Relaxed structures from a DFT study of Sc on Ga's site at the extrinsic stacking fault on (0001) in GaN (P63mc)

They can include metastable forms and reference structures, such as a clean host or a free molecule. Learned potentials proposed many of the starting structures, and made any amorphous part.

A guest at one site (Ga131N132Sc), relaxed in r2SCAN:
264
Lattice="9.551 -5.5143 0 0 11.0286 0 0 0 28.5262" pbc="T T T"
Ga 4.776 -2.758 -0.001
Ga 7.96 -2.757 -0.003
Ga 3.184 -0.001 -0.003
Ga 6.368 0 -0.002
Ga 1.592 2.757 -0.003
Ga 4.776 2.757 -0.001
Ga 7.959 2.757 -0.003
Ga 0 5.514 -0.001
Ga 3.184 5.514 -0.002
Ga 6.368 5.514 -0.003
Ga 1.592 8.271 -0.003
N 4.776 -2.758 1.949
N 7.96 -2.758 1.948
N 0 0 1.947
N 3.184 -0.001 1.948
N 6.368 0 1.948
N 1.592 2.757 1.948
N 4.776 2.757 1.949
N 7.959 2.757 1.948
N 0 5.514 1.949
N 3.184 5.514 1.948
N 6.368 5.514 1.948
N 1.592 8.271 1.948
Ga 6.368 -3.677 2.588
Ga 1.592 -0.919 2.588
Ga 4.776 -0.919 2.588
Ga 7.96 -0.92 2.588
Ga 0 1.838 2.588
Ga 3.184 1.838 2.588
Ga 6.368 1.838 2.588
Ga 1.592 4.595 2.588
Ga 4.776 4.595 2.588
Ga 7.96 4.595 2.588
Ga 0 7.352 2.588
Ga 3.184 7.352 2.588
N 6.368 -3.677 4.538
N 1.592 -0.919 4.538
N 4.776 -0.919 4.538
N 7.96 -0.919 4.538
N 0 1.838 4.538
N 3.184 1.838 4.538
N 6.368 1.838 4.538
N 1.592 4.595 4.538
N 4.776 4.595 4.538
N 7.96 4.595 4.538
N 0 7.352 4.538
N 3.184 7.352 4.538
Ga 4.776 -2.758 5.178
Ga 7.96 -2.758 5.178
Ga 0 0 5.178
Ga 3.184 -0.001 5.178
Ga 6.368 0 5.179
Ga 1.592 2.757 5.178
Ga 4.776 2.757 5.178
Ga 7.959 2.757 5.178
Ga 0 5.514 5.178
Ga 3.184 5.514 5.179
Ga 6.368 5.514 5.178
Ga 1.592 8.271 5.178
N 4.776 -2.758 7.129
N 7.96 -2.757 7.128
N 0 0 7.128
N 3.184 -0.001 7.128
N 6.368 0 7.129
N 1.592 2.757 7.128
N 4.776 2.757 7.129
N 7.959 2.757 7.128
N 0 5.514 7.129
N 3.184 5.514 7.129
N 6.368 5.513 7.128
N 1.593 8.271 7.128
Ga 6.368 -3.677 7.768
Ga 1.592 -0.919 7.768
Ga 4.776 -0.919 7.769
Ga 7.959 -0.919 7.769
Ga 0 1.838 7.768
Ga 3.184 1.837 7.768
Ga 6.368 1.837 7.769
Ga 1.592 4.595 7.769
Ga 4.776 4.595 7.769
Ga 7.96 4.595 7.768
Ga 0 7.352 7.768
Ga 3.184 7.352 7.769
N 6.369 -3.677 9.717
N 1.592 -0.919 9.719
N 4.776 -0.92 9.72
N 7.96 -0.919 9.72
N 0 1.838 9.719
N 3.183 1.837 9.717
N 6.367 1.837 9.72
N 1.592 4.595 9.72
N 4.775 4.595 9.72
N 7.96 4.595 9.719
N 0 7.353 9.717
N 3.185 7.352 9.72
Ga 4.778 -2.759 10.356
Ga 7.96 -2.758 10.357
Ga 0 0 10.357
Ga 3.184 0 10.357
Ga 6.368 0 10.36
Ga 1.592 2.757 10.357
Ga 4.774 2.755 10.356
Ga 7.96 2.757 10.357
Ga 0 5.516 10.356
Ga 3.184 5.514 10.36
Ga 6.368 5.514 10.357
Ga 1.592 8.271 10.357
N 4.782 -2.761 12.308
N 7.961 -2.757 12.309
N 0 0 12.31
N 3.184 -0.001 12.309
N 6.368 0 12.314
N 1.591 2.757 12.309
N 4.77 2.753 12.308
N 7.959 2.758 12.309
N 0 5.52 12.308
N 3.184 5.514 12.314
N 6.368 5.513 12.309
N 1.593 8.272 12.309
Ga 3.19 -1.842 12.943
Ga 0 3.683 12.943
Ga 6.362 3.672 12.943
Ga 7.96 -4.596 12.951
Ga 6.37 -1.84 12.954
Ga 1.592 0.919 12.951
Ga 4.774 0.917 12.954
Ga 7.959 0.921 12.954
Ga 3.181 3.675 12.954
Ga 1.592 6.436 12.954
Ga 4.778 6.431 12.954
Ga 0 9.19 12.951
N 7.961 -4.597 14.905
N 3.199 -1.847 14.89
N 6.373 -1.841 14.908
N 1.59 0.918 14.905
N 4.771 0.915 14.908
N 7.958 0.925 14.908
N 0 3.694 14.89
N 3.178 3.674 14.908
N 6.352 3.667 14.89
N 1.593 6.439 14.908
N 4.781 6.429 14.908
N 0 9.192 14.905
Ga 1.612 -0.931 15.529
Ga 4.781 -0.924 15.549
Ga 7.961 -0.913 15.549
Ga 6.361 1.835 15.549
Ga 0 1.861 15.529
Ga 1.591 4.602 15.549
Ga 4.771 4.59 15.549
Ga 7.939 4.583 15.529
Ga 3.19 7.35 15.549
Ga 6.371 -3.679 15.553
Ga 3.181 1.836 15.553
Ga 0 7.356 15.553
N 6.372 -3.679 17.509
N 1.679 -0.97 17.469
N 4.796 -0.927 17.503
N 7.956 -0.898 17.503
N 3.179 1.835 17.509
N 6.351 1.824 17.503
N 0 1.938 17.469
N 7.873 4.545 17.469
N 1.595 4.616 17.503
N 4.756 4.587 17.503
N 3.201 7.339 17.503
N 0 7.357 17.509
Ga 7.953 -2.728 18.146
Ga 3.213 -0.01 18.146
Ga 7.937 2.736 18.146
Ga 1.598 2.787 18.146
Ga 6.338 5.504 18.146
Ga 1.615 8.251 18.146
Ga 4.781 -2.761 18.151
Sc 0 -0.001 18.153
Ga 6.368 0 18.153
Ga 4.771 2.754 18.151
Ga 0 5.52 18.151
Ga 3.184 5.514 18.153
N 4.777 -2.758 20.104
N 7.96 -2.755 20.104
N 3.186 -0.003 20.104
N 6.368 -0.001 20.105
N 1.591 2.759 20.104
N 4.775 2.756 20.104
N 7.957 2.756 20.104
N 0 5.515 20.104
N 3.184 5.514 20.105
N 6.365 5.512 20.104
N 1.595 8.27 20.104
N 0 -0.001 20.21
Ga 6.369 -3.677 20.745
Ga 4.778 -0.921 20.748
Ga 7.959 -0.917 20.748
Ga 3.183 1.837 20.745
Ga 6.365 1.836 20.748
Ga 1.592 4.597 20.748
Ga 4.773 4.594 20.748
Ga 0 7.353 20.745
Ga 3.186 7.35 20.748
Ga 1.605 -0.927 20.774
Ga 0 1.852 20.774
Ga 7.947 4.588 20.774
N 6.369 -3.677 22.698
N 1.601 -0.925 22.719
N 4.777 -0.92 22.699
N 7.959 -0.918 22.699
N 0 1.848 22.719
N 3.183 1.837 22.698
N 6.366 1.837 22.699
N 1.592 4.596 22.699
N 4.774 4.594 22.699
N 7.951 4.59 22.719
N 0 7.353 22.698
N 3.185 7.351 22.699
Ga 4.776 -2.758 23.34
Ga 7.956 -2.754 23.347
Ga 0 -0.001 23.337
Ga 3.189 0.001 23.347
Ga 6.368 -0.001 23.341
Ga 1.596 2.76 23.347
Ga 4.775 2.756 23.34
Ga 7.958 2.752 23.347
Ga 0 5.515 23.34
Ga 3.184 5.514 23.341
Ga 6.363 5.515 23.347
Ga 1.594 8.266 23.347
N 4.775 -2.757 25.291
N 7.957 -2.756 25.296
N 0 -0.001 25.291
N 3.186 0.001 25.296
N 6.368 -0.001 25.292
N 1.594 2.758 25.296
N 4.776 2.757 25.291
N 7.959 2.754 25.296
N 0 5.513 25.291
N 3.184 5.514 25.292
N 6.366 5.515 25.296
N 1.592 8.268 25.296
Ga 6.366 -3.676 25.936
Ga 1.592 -0.919 25.932
Ga 4.777 -0.92 25.934
Ga 7.959 -0.918 25.934
Ga 0 1.837 25.932
Ga 3.185 1.838 25.936
Ga 6.367 1.837 25.934
Ga 1.592 4.596 25.934
Ga 4.775 4.594 25.934
Ga 7.96 4.595 25.932
Ga 0 7.35 25.936
Ga 3.185 7.351 25.934
N 6.367 -3.676 27.885
N 1.592 -0.92 27.883
N 4.776 -0.92 27.884
N 7.96 -0.919 27.884
N 0 1.838 27.883
N 3.184 1.838 27.885
N 6.367 1.837 27.884
N 1.592 4.595 27.884
N 4.775 4.594 27.884
N 7.959 4.595 27.883
N 0 7.352 27.885
N 3.185 7.352 27.884
Ga 0 0 28.523

A guest at one site (Ga131N132Sc), relaxed in r2SCAN:
264
Lattice="9.551 -5.5143 0 0 11.0286 0 0 0 28.5262" pbc="T T T"
Ga 7.957 -2.756 0
Ga 3.184 -0.01 0.016
Ga 9.549 0.001 0
Ga 1.584 2.762 0.016
Ga 4.784 2.762 0.016
Ga 7.962 2.759 0.001
Ga 6.37 5.515 0
Ga 1.593 8.269 0.001
Ga 4.776 8.269 0
N 0.001 0 1.949
N 6.367 0 1.949
N 3.184 5.513 1.949
N 7.958 -2.757 1.951
N 3.184 -0.008 1.964
N 1.585 2.761 1.964
N 4.783 2.761 1.964
N 7.961 2.758 1.951
N -0.001 5.515 1.951
N 6.369 5.515 1.951
N 1.592 8.27 1.951
N 4.776 8.27 1.951
Ga 6.368 -3.676 2.592
Ga 9.548 -3.677 2.596
Ga 4.778 -0.922 2.596
Ga 7.959 -0.919 2.592
Ga 3.184 1.838 2.586
Ga 6.371 1.837 2.596
Ga 1.591 4.598 2.596
Ga 4.777 4.598 2.596
Ga 7.961 4.596 2.592
Ga 0 7.352 2.592
Ga 3.184 7.351 2.592
Ga 1.59 10.107 2.596
N 6.368 -3.676 4.543
N 9.55 -3.677 4.546
N 4.778 -0.92 4.546
N 7.96 -0.919 4.543
N 3.184 1.838 4.541
N 6.369 1.837 4.546
N 1.592 4.597 4.546
N 4.776 4.597 4.546
N 7.96 4.595 4.543
N 0 7.352 4.543
N 3.184 7.352 4.543
N 1.591 10.109 4.546
Ga 4.776 -2.758 5.185
Ga 7.959 -2.757 5.185
Ga 0 -0.001 5.186
Ga 3.184 0.001 5.182
Ga 6.369 -0.001 5.186
Ga 1.593 2.757 5.182
Ga 4.775 2.757 5.182
Ga 7.96 2.757 5.185
Ga 0 5.515 5.185
Ga 3.184 5.515 5.186
Ga 6.368 5.515 5.185
Ga 1.592 8.271 5.185
N 4.776 -2.758 7.135
N 7.959 -2.757 7.135
N 0 0 7.136
N 3.184 0 7.134
N 6.368 0 7.136
N 1.592 2.757 7.134
N 4.776 2.757 7.134
N 7.96 2.757 7.135
N 0 5.514 7.135
N 3.184 5.514 7.136
N 6.368 5.514 7.135
N 1.592 8.271 7.135
Ga 6.368 -3.676 7.776
Ga 1.593 -0.919 7.775
Ga 4.776 -0.919 7.775
Ga 7.96 -0.919 7.776
Ga 0.001 1.838 7.775
Ga 3.184 1.838 7.774
Ga 6.368 1.838 7.775
Ga 1.592 4.595 7.775
Ga 4.776 4.595 7.775
Ga 7.96 4.595 7.776
Ga 0 7.352 7.776
Ga 3.184 7.352 7.776
N 6.368 -3.676 9.726
N 1.592 -0.919 9.726
N 4.776 -0.919 9.726
N 7.96 -0.919 9.726
N 0 1.838 9.726
N 3.184 1.838 9.725
N 6.368 1.838 9.726
N 1.592 4.595 9.726
N 4.776 4.595 9.726
N 7.96 4.595 9.726
N 0 7.352 9.726
N 3.184 7.352 9.726
Ga 4.776 -2.757 10.364
Ga 7.96 -2.757 10.364
Ga 0.001 0 10.364
Ga 3.184 0 10.364
Ga 6.367 0 10.364
Ga 1.592 2.757 10.364
Ga 4.776 2.757 10.364
Ga 7.96 2.757 10.364
Ga 0 5.514 10.364
Ga 3.184 5.514 10.364
Ga 6.368 5.514 10.364
Ga 1.592 8.271 10.364
N 4.776 -2.757 12.317
N 7.959 -2.757 12.317
N 0.001 0 12.317
N 3.184 0 12.317
N 6.367 0 12.317
N 1.592 2.757 12.317
N 4.776 2.757 12.317
N 7.96 2.757 12.317
N 0 5.514 12.317
N 3.184 5.514 12.317
N 6.368 5.514 12.317
N 1.592 8.271 12.317
Ga 7.96 -4.595 12.958
Ga 3.184 -1.838 12.958
Ga 6.367 -1.838 12.958
Ga 1.592 0.919 12.959
Ga 4.776 0.919 12.959
Ga 7.959 0.919 12.958
Ga 0 3.676 12.958
Ga 3.184 3.676 12.959
Ga 6.368 3.676 12.958
Ga 1.592 6.433 12.958
Ga 4.776 6.433 12.958
Ga 0.001 9.191 12.958
N 7.96 -4.595 14.91
N 3.184 -1.838 14.91
N 6.367 -1.838 14.91
N 1.592 0.919 14.912
N 4.775 0.919 14.912
N 7.959 0.92 14.91
N 0 3.676 14.91
N 3.184 3.676 14.912
N 6.368 3.676 14.91
N 1.592 6.433 14.91
N 4.776 6.433 14.91
N 0.001 9.191 14.91
Ga 6.368 -3.676 15.55
Ga 1.593 -0.919 15.553
Ga 4.775 -0.919 15.553
Ga 7.959 -0.919 15.55
Ga 0.001 1.839 15.553
Ga 3.184 1.838 15.554
Ga 6.367 1.839 15.553
Ga 1.592 4.594 15.553
Ga 4.776 4.594 15.553
Ga 7.96 4.595 15.55
Ga 0 7.352 15.55
Ga 3.184 7.352 15.55
N 6.368 -3.676 17.502
N 1.593 -0.919 17.505
N 4.775 -0.919 17.505
N 7.959 -0.919 17.502
N 0.001 1.839 17.505
N 3.184 1.838 17.507
N 6.367 1.839 17.505
N 1.592 4.594 17.505
N 4.776 4.594 17.505
N 7.96 4.595 17.502
N 0 7.352 17.502
N 3.184 7.352 17.502
Ga 7.959 -2.756 18.145
Ga 0 0 18.145
Ga 6.368 0 18.145
Ga 7.96 2.758 18.145
Ga -0.001 5.514 18.145
Ga 3.184 5.515 18.145
Ga 6.369 5.514 18.145
Ga 1.592 8.27 18.145
Ga 4.775 8.27 18.145
Ga 3.184 0.001 18.152
Ga 1.593 2.756 18.152
Ga 4.774 2.756 18.152
N 7.958 -2.756 20.095
N 3.184 0.002 20.105
N 6.369 -0.001 20.094
N 9.549 0 20.095
N 1.594 2.756 20.106
N 4.774 2.756 20.106
N 7.961 2.758 20.095
N 3.184 5.516 20.094
N 6.369 5.515 20.095
N 9.549 5.513 20.094
N 1.592 8.269 20.095
N 4.775 8.269 20.095
Ga 6.368 -3.676 20.736
Ga 9.547 -3.679 20.733
Ga 4.78 -0.922 20.733
Ga 7.96 -0.92 20.739
Ga 6.372 1.836 20.734
Ga 1.592 4.6 20.733
Ga 4.776 4.6 20.734
Ga 7.959 4.595 20.739
Ga 0 7.352 20.736
Ga 3.184 7.353 20.739
Ga 1.588 10.106 20.733
Ga 3.184 1.838 20.756
N 6.368 -3.676 22.686
N 9.54 -3.681 22.681
N 4.785 -0.927 22.681
N 7.96 -0.92 22.69
N 3.184 1.838 22.725
N 6.379 1.833 22.681
N 1.59 4.607 22.681
N 4.778 4.607 22.681
N 7.959 4.595 22.69
N 0 7.352 22.686
N 3.184 7.353 22.69
N 1.583 10.102 22.681
Ga 7.954 -2.756 23.332
Ga 0 0 23.332
Ga 3.184 -0.033 23.316
Ga 6.368 0 23.332
Ga 9.548 0.004 23.332
Ga 1.564 2.773 23.315
Ga 4.804 2.773 23.316
Ga 7.965 2.758 23.332
Ga 3.184 5.514 23.332
Ga 6.371 5.518 23.332
Ga 1.59 8.266 23.332
Ga 4.778 8.266 23.332
N 3.184 -0.116 25.25
N 1.492 2.815 25.25
N 4.876 2.815 25.25
N 7.937 -2.75 25.283
N 0.005 0.002 25.286
N 6.363 0.002 25.286
N 9.534 0.016 25.283
N 7.982 2.764 25.283
N 3.184 5.508 25.286
N 6.385 5.53 25.283
N 1.587 8.248 25.283
N 4.781 8.248 25.283
Ga 6.368 -3.677 25.934
Ga 9.518 -3.668 25.926
Ga 4.785 -0.952 25.926
Ga 7.955 -0.917 25.927
Sc 3.184 1.838 25.888
Ga 6.401 1.846 25.926
Ga 1.568 4.619 25.926
Ga 4.8 4.619 25.926
Ga 7.964 4.597 25.927
Ga 3.184 7.347 25.927
Ga 0 7.352 25.934
Ga 1.583 10.077 25.926
N 6.368 -3.676 27.885
N 9.548 -3.675 27.881
N 4.776 -0.923 27.882
N 7.959 -0.919 27.881
N 6.371 1.839 27.882
N 1.589 4.597 27.881
N 4.779 4.597 27.881
N 7.96 4.595 27.881
N 0 7.352 27.885
N 3.184 7.351 27.881
N 1.592 10.106 27.881
N 3.184 1.838 27.957
Ga 0.001 0 28.523
Ga 6.367 0 28.523
Ga 3.184 5.513 28.523

A guest at one site (Ga131N132Sc), relaxed in r2SCAN:
264
Lattice="9.551 -5.5143 0 0 11.0286 0 0 0 28.5262" pbc="T T T"
Ga 6.368 0 0
Ga 3.184 5.514 0
N 4.777 -2.758 1.947
N 7.959 -2.754 1.948
N 3.188 -0.001 1.948
N 1.593 2.761 1.948
N 4.776 2.757 1.947
N 7.957 2.755 1.948
N 0.001 5.515 1.947
N 6.365 5.513 1.948
N 1.595 8.269 1.948
N 0.001 0 2.024
N 6.368 0 1.951
N 3.184 5.514 1.951
Ga 6.369 -3.677 2.589
Ga 1.601 -0.924 2.608
Ga 4.779 -0.921 2.593
Ga 7.96 -0.916 2.593
Ga 0.001 1.847 2.608
Ga 3.184 1.838 2.589
Ga 6.366 1.837 2.593
Ga 1.592 4.598 2.593
Ga 4.774 4.594 2.593
Ga 7.952 4.59 2.608
Ga 0.001 7.353 2.589
Ga 3.187 7.351 2.593
N 6.369 -3.677 4.542
N 4.778 -0.92 4.544
N 7.96 -0.918 4.544
N 3.184 1.838 4.542
N 6.367 1.837 4.543
N 1.593 4.597 4.544
N 4.775 4.594 4.544
N 0.001 7.353 4.542
N 3.186 7.352 4.544
N 1.6 -0.923 4.556
N 0.001 1.846 4.556
N 7.953 4.591 4.556
Ga 4.777 -2.758 5.184
Ga 7.958 -2.755 5.189
Ga 0.001 0 5.178
Ga 3.188 0.001 5.189
Ga 6.368 0 5.184
Ga 1.595 2.76 5.189
Ga 4.775 2.757 5.184
Ga 7.959 2.754 5.189
Ga 0.001 5.515 5.184
Ga 3.184 5.514 5.184
Ga 6.365 5.515 5.189
Ga 1.594 8.268 5.189
N 4.776 -2.757 7.135
N 7.958 -2.756 7.138
N 0.001 0 7.133
N 3.186 0.001 7.138
N 6.368 0 7.135
N 1.594 2.758 7.138
N 4.776 2.757 7.135
N 7.96 2.755 7.138
N 0.001 5.514 7.135
N 3.184 5.514 7.135
N 6.367 5.515 7.138
N 1.593 8.27 7.138
Ga 6.367 -3.676 7.778
Ga 1.592 -0.919 7.775
Ga 4.777 -0.919 7.777
Ga 7.96 -0.918 7.777
Ga 0.001 1.837 7.775
Ga 3.185 1.839 7.778
Ga 6.368 1.838 7.777
Ga 1.593 4.596 7.777
Ga 4.776 4.595 7.777
Ga 7.96 4.595 7.775
Ga 0.001 7.351 7.778
Ga 3.185 7.352 7.777
N 6.368 -3.676 9.728
N 1.593 -0.919 9.726
N 4.777 -0.919 9.728
N 7.96 -0.919 9.728
N 0.001 1.838 9.726
N 3.185 1.838 9.728
N 6.368 1.838 9.728
N 1.593 4.596 9.728
N 4.776 4.595 9.728
N 7.96 4.595 9.726
N 0.001 7.352 9.728
N 3.185 7.352 9.728
Ga 4.776 -2.757 10.367
Ga 7.96 -2.757 10.366
Ga 0.001 0 10.365
Ga 3.184 0 10.366
Ga 6.368 0 10.367
Ga 1.592 2.757 10.366
Ga 4.776 2.757 10.367
Ga 7.96 2.757 10.366
Ga 0.001 5.514 10.367
Ga 3.184 5.514 10.367
Ga 6.368 5.514 10.366
Ga 1.593 8.272 10.366
N 4.776 -2.757 12.319
N 7.96 -2.757 12.319
N 0.001 0 12.318
N 3.184 0 12.319
N 6.368 0 12.319
N 1.592 2.757 12.319
N 4.776 2.757 12.319
N 7.96 2.757 12.319
N 0.001 5.514 12.319
N 3.184 5.514 12.319
N 6.368 5.514 12.319
N 1.593 8.271 12.319
Ga 7.96 -4.595 12.96
Ga 3.184 -1.838 12.96
Ga 6.368 -1.838 12.96
Ga 1.592 0.919 12.96
Ga 4.776 0.919 12.96
Ga 7.96 0.919 12.96
Ga 0.001 3.676 12.96
Ga 3.184 3.676 12.96
Ga 6.368 3.676 12.96
Ga 1.592 6.433 12.96
Ga 4.776 6.433 12.96
Ga 0.001 9.191 12.96
N 7.96 -4.595 14.913
N 3.184 -1.838 14.913
N 6.368 -1.838 14.913
N 1.592 0.919 14.913
N 4.776 0.919 14.913
N 7.96 0.919 14.913
N 0.001 3.676 14.913
N 3.184 3.676 14.913
N 6.368 3.676 14.913
N 1.592 6.433 14.913
N 4.776 6.433 14.913
N 0.001 9.19 14.913
Ga 6.368 -3.676 15.554
Ga 1.592 -0.919 15.554
Ga 4.776 -0.919 15.554
Ga 7.96 -0.919 15.554
Ga 0.001 1.838 15.554
Ga 3.184 1.838 15.554
Ga 6.368 1.838 15.554
Ga 1.592 4.595 15.554
Ga 4.776 4.595 15.553
Ga 7.96 4.595 15.554
Ga 0.001 7.353 15.554
Ga 3.184 7.352 15.554
N 6.368 -3.677 17.506
N 1.592 -0.919 17.507
N 4.776 -0.919 17.506
N 7.96 -0.92 17.506
N 0.001 1.837 17.507
N 3.184 1.838 17.506
N 6.368 1.838 17.506
N 1.592 4.595 17.506
N 4.777 4.595 17.506
N 7.96 4.595 17.507
N 0.001 7.353 17.506
N 3.184 7.353 17.506
Ga 4.776 -2.757 18.147
Ga 7.96 -2.758 18.15
Ga 3.184 -0.001 18.15
Ga 6.368 0 18.148
Ga 1.592 2.757 18.15
Ga 4.776 2.757 18.147
Ga 7.96 2.758 18.15
Ga 0.001 5.514 18.147
Ga 3.184 5.514 18.148
Ga 6.368 5.514 18.15
Ga 1.592 8.272 18.15
Ga 0.001 0 18.151
N 4.776 -2.757 20.097
N 7.961 -2.758 20.101
N 0.001 0 20.102
N 3.183 -0.001 20.101
N 6.368 0 20.097
N 1.591 2.757 20.101
N 4.776 2.757 20.097
N 7.96 2.758 20.101
N 0 5.514 20.097
N 3.184 5.514 20.097
N 6.369 5.513 20.101
N 1.593 8.273 20.101
Ga 6.367 -3.676 20.737
Ga 1.591 -0.918 20.744
Ga 4.777 -0.92 20.738
Ga 7.96 -0.918 20.738
Ga 0.001 1.837 20.744
Ga 3.185 1.838 20.737
Ga 6.367 1.838 20.738
Ga 1.592 4.596 20.738
Ga 4.775 4.594 20.738
Ga 7.961 4.596 20.744
Ga 0.001 7.352 20.737
Ga 3.185 7.352 20.738
N 6.366 -3.675 22.686
N 1.591 -0.918 22.698
N 4.778 -0.92 22.687
N 7.96 -0.917 22.687
N 0.001 1.836 22.698
N 3.186 1.839 22.686
N 6.366 1.837 22.687
N 1.592 4.597 22.687
N 4.775 4.594 22.687
N 7.961 4.596 22.698
N 0.001 7.35 22.686
N 3.186 7.352 22.687
Ga 4.776 -2.757 23.331
Ga 7.955 -2.754 23.326
Ga 0.001 0 23.349
Ga 3.189 0.002 23.326
Ga 6.368 0 23.329
Ga 1.597 2.76 23.326
Ga 4.777 2.757 23.331
Ga 7.959 2.752 23.326
Ga 0.001 5.514 23.331
Ga 3.184 5.514 23.329
Ga 6.363 5.517 23.326
Ga 1.593 8.266 23.326
N 4.776 -2.757 25.283
N 7.95 -2.749 25.274
N 0.001 0 25.318
N 3.196 0.004 25.274
N 6.368 0 25.278
N 7.958 2.745 25.274
N 1.602 2.765 25.274
N 4.777 2.757 25.283
N 0.001 5.514 25.283
N 3.184 5.514 25.278
N 6.356 5.519 25.274
N 1.594 8.259 25.274
Ga 6.368 -3.676 25.924
Ga 1.621 -0.935 25.908
Ga 4.782 -0.92 25.925
Ga 7.958 -0.914 25.925
Ga 3.185 1.838 25.925
Ga 6.364 1.834 25.925
Ga 0.001 1.871 25.908
Ga 1.594 4.6 25.925
Ga 4.771 4.594 25.925
Ga 7.931 4.579 25.908
Ga 3.188 7.348 25.925
Ga 0.001 7.352 25.925
N 1.693 -0.977 27.843
N 0.001 1.954 27.842
N 7.86 4.537 27.842
N 6.373 -3.679 27.879
N 4.799 -0.926 27.876
N 7.955 -0.896 27.876
N 3.18 1.835 27.879
N 6.351 1.822 27.876
N 1.598 4.619 27.876
N 4.754 4.588 27.876
N 3.202 7.336 27.876
N 0.001 7.358 27.879
Ga 4.781 -2.76 28.52
Ga 7.951 -2.724 28.519
Sc 0 0 28.481
Ga 3.217 -0.008 28.519
Ga 7.936 2.733 28.519
Ga 1.602 2.79 28.519
Ga 4.772 2.755 28.52
Ga 0.001 5.519 28.52
Ga 6.335 5.506 28.519
Ga 1.616 8.247 28.519
